Relaxed point defects in Mo5TaN9 (Cm)

Each is one defect in a periodic cell, named by the atoms that it adds and removes. Nearby atoms may have rearranged, and its site needn't be the most stable one. Unless it was free, the lattice is the bulk crystal's, which may come from another functional.

One interstitial H atom (HMo10N18Ta2), relaxed in r2SCAN with the lattice free:
31
Lattice="-1.7135 0.0642 5.1767 -9.1936 -4.2307 5.1706 -18.3704 -17.0806 10.2404" pbc="T T T"
N -5.926 -4.185 3.928
Mo -9.151 -7.115 5.201
Mo -9.194 -4.247 5.252
Mo -6.662 -2.77 5.303
Mo -4.159 -1.391 5.307
N -10.87 -9.897 6.435
N -10.838 -7.188 6.432
N -8.289 -5.709 6.468
H -8.092 -6.042 7.425
Ta -11.701 -8.489 7.874
Mo -9.306 -3.97 8.047
N -14.972 -11.353 9.042
N -12.504 -9.908 9.103
N -12.505 -7.048 9.094
N -10.026 -5.533 9.136
Mo -15.88 -12.777 10.247
Mo -13.396 -8.472 10.276
Mo -18.359 -14.205 10.412
Mo -15.829 -9.925 10.367
N -19.938 -17.09 11.642
N -17.453 -12.769 11.599
N -15.059 -11.402 11.567
N -14.982 -8.489 11.615
Ta -15.842 -12.769 13.027
N -24.171 -18.439 14.252
N -21.747 -17.01 14.305
N -19.243 -15.545 14.269
N -19.282 -12.72 14.27
Mo -22.542 -15.55 15.568
N -26.753 -19.954 16.809
N -24.242 -18.374 16.755
